Relaxed structures: ZnS0.0625Se0.8125Te0.125/Zn0.1875Mg0.8125S on Zn0.4375Mg0.5625S(110)

Each layer is strained to the substrate's lattice, and an alloy is one quasirandom cell.

Bulk ZnS0.0625Se0.8125Te0.125, strained in its (110) plane (1 S, 13 Se, 2 Te and 16 Zn atoms), relaxed in r2SCAN+rVV10:
32
Lattice="7.8149 0 0 0 11.052 0 0 0 8.23" pbc="T T T"
Zn 7.811 5.463 0.938
Zn 3.91 0.031 1.024
Se 1.97 4.077 1.025
Se 5.847 4.068 1.019
Zn 3.915 5.545 1.026
Se 1.954 9.681 1.023
Se 5.861 9.697 1.022
Zn 7.812 0.059 1.104
Zn 1.89 2.663 3.001
Se 3.922 1.335 3.074
S 7.797 1.336 3.069
Zn 5.919 2.731 3.071
Se 3.924 6.902 3.066
Te 7.803 6.9 3.069
Zn 2.044 8.406 3.096
Zn 5.773 8.43 3.072
Zn 0.001 0.084 5.066
Se 5.847 4.054 5.143
Zn 4.003 5.618 5.137
Zn 3.907 0.047 5.151
Te 1.964 4.076 5.151
Zn 7.713 5.556 5.244
Se 1.952 9.691 5.157
Se 5.864 9.692 5.15
Se 3.927 1.319 7.215
Se 7.797 1.302 7.215
Zn 5.862 2.751 7.203
Se 3.927 6.912 7.214
Se 7.797 6.92 7.227
Zn 1.954 8.331 7.2
Zn 5.862 8.371 7.217
Zn 1.955 2.678 7.291

Bulk Zn0.1875Mg0.8125S, strained in its (110) plane (13 Mg, 16 S and 3 Zn atoms), relaxed in r2SCAN+rVV10:
32
Lattice="7.8149 0 0 0 11.052 0 0 0 8.0159" pbc="T T T"
Zn 0.015 0.02 0.999
Mg 3.929 0.014 1.01
S 1.961 4.237 1.002
S 5.867 4.237 1.001
Zn 0.007 5.544 1.004
Zn 3.915 5.55 0.999
S 1.914 9.706 1.002
S 5.934 9.702 1.002
S 0.002 1.34 2.94
S 3.912 6.861 2.94
S 3.911 1.384 3.008
Mg 1.945 2.803 2.974
Mg 5.874 2.804 2.975
S 0.004 6.834 2.955
Mg 1.943 8.281 2.973
Mg 5.881 8.284 2.973
Mg 3.889 0.009 5.021
Mg 7.796 0.006 5.001
S 1.932 4.114 5.01
S 5.849 4.117 5.01
Mg 3.885 5.535 5
Mg 7.795 5.529 5.015
S 1.939 9.616 5.01
S 5.847 9.617 5.01
S 3.91 1.386 7.027
Mg 1.944 2.803 7.046
Mg 5.875 2.803 7.044
Mg 1.943 8.281 7.047
Mg 5.877 8.281 7.046
S 0.002 1.337 7.071
S 0.003 6.836 7.071
S 3.91 6.856 7.069

A superlattice of the two layers (26 Mg, 34 S, 26 Se, 4 Te and 38 Zn atoms), relaxed in r2SCAN:
128
Lattice="7.8149 0 0 0 11.052 0 0 0 32.4918" pbc="T T T"
Zn 7.813 5.512 0.9
Zn 3.911 0.127 0.98
Se 1.971 4.12 1.015
Zn 3.911 5.594 1.042
Se 5.86 9.763 1.026
Zn 7.811 0.145 1.086
Se 5.845 4.117 1.069
Se 1.957 9.763 1.066
Zn 1.89 2.725 3.007
Te 7.806 6.962 3.044
Se 3.924 1.399 3.065
S 7.795 1.398 3.077
Zn 5.921 2.796 3.123
Se 3.927 6.975 3.074
Zn 2.044 8.479 3.128
Zn 5.783 8.509 3.09
Zn 0.001 0.148 5.083
Zn 3.997 5.687 5.147
Zn 3.906 0.12 5.153
Te 1.964 4.137 5.16
Se 5.847 4.13 5.179
Zn 7.719 5.626 5.238
Se 1.953 9.76 5.187
Se 5.863 9.761 5.171
Se 3.928 1.387 7.229
Se 7.796 1.374 7.233
Zn 5.861 2.824 7.236
Se 3.925 6.977 7.232
Se 7.798 6.985 7.235
Zn 1.954 8.397 7.228
Zn 5.861 8.434 7.236
Zn 1.955 2.748 7.313
Zn 7.81 5.545 9.193
Zn 3.912 0.092 9.27
Zn 7.809 0.125 9.348
Se 1.965 4.148 9.282
Se 5.85 4.141 9.283
Zn 3.914 5.611 9.28
Se 1.953 9.748 9.279
Se 5.862 9.754 9.281
Se 3.922 1.404 11.318
S 7.798 1.396 11.323
Zn 1.888 2.73 11.263
Zn 5.923 2.793 11.334
Se 3.925 6.971 11.322
Te 7.808 6.968 11.343
Zn 5.78 8.499 11.349
Zn 2.046 8.479 11.358
Zn 0.002 0.155 13.331
Zn 3.906 0.147 13.409
Te 1.962 4.127 13.428
Se 5.85 4.117 13.405
Zn 3.999 5.676 13.386
Se 1.959 9.765 13.424
Se 5.858 9.768 13.429
Zn 7.718 5.615 13.52
Se 3.929 1.417 15.48
Se 7.8 1.373 15.485
Zn 5.869 2.86 15.497
Se 3.926 6.965 15.462
Se 7.797 6.956 15.522
Zn 1.946 8.383 15.457
Zn 5.869 8.427 15.489
Zn 1.949 2.79 15.621
S 5.861 4.189 17.414
Zn 3.91 5.501 17.449
S 1.898 9.639 17.426
S 1.955 4.192 17.471
Zn 7.812 5.491 17.485
S 5.914 9.647 17.464
Mg 3.907 10.982 17.507
Zn 7.812 10.99 17.476
S 0 1.277 19.402
Mg 1.944 2.729 19.425
Mg 5.87 2.731 19.385
S 0.001 6.773 19.436
S 3.905 6.793 19.405
Mg 1.939 8.21 19.396
Mg 5.874 8.201 19.414
S 3.907 1.323 19.475
S 5.864 4.041 21.435
S 1.953 9.55 21.438
S 5.861 9.55 21.446
S 1.949 4.046 21.46
Mg 3.907 5.465 21.459
Mg 7.813 5.456 21.474
Mg 3.907 10.988 21.466
Mg 7.813 10.989 21.455
S 3.908 1.315 23.466
S 7.813 1.27 23.514
Mg 1.944 2.722 23.485
Mg 5.869 2.727 23.474
S 3.907 6.798 23.514
S 7.814 6.78 23.512
Mg 1.941 8.221 23.48
Mg 5.872 8.22 23.485
S 1.956 4.162 25.448
S 5.858 4.159 25.448
Zn 7.814 5.47 25.449
S 1.903 9.644 25.45
S 5.911 9.645 25.45
Zn 3.907 5.482 25.456
Mg 3.907 11.01 25.464
Zn 7.814 11.007 25.459
S 7.813 1.271 27.405
Mg 1.945 2.723 27.412
Mg 5.869 2.728 27.422
S -0.001 6.774 27.387
S 3.907 6.794 27.4
Mg 1.941 8.214 27.411
Mg 5.873 8.213 27.407
S 3.908 1.313 27.466
S 1.952 4.056 29.432
Mg 7.814 5.465 29.436
S 5.864 9.543 29.441
S 5.862 4.052 29.455
Mg 3.907 5.477 29.468
S 1.95 9.543 29.45
Mg 3.908 10.965 29.457
Mg 7.814 10.979 29.463
Mg 1.954 2.686 31.422
S 0.001 1.276 31.511
S 3.907 1.287 31.459
Mg 5.861 2.689 31.458
S 0.003 6.809 31.461
S 3.905 6.808 31.53
Mg 1.953 8.237 31.504
Mg 5.863 8.225 31.484
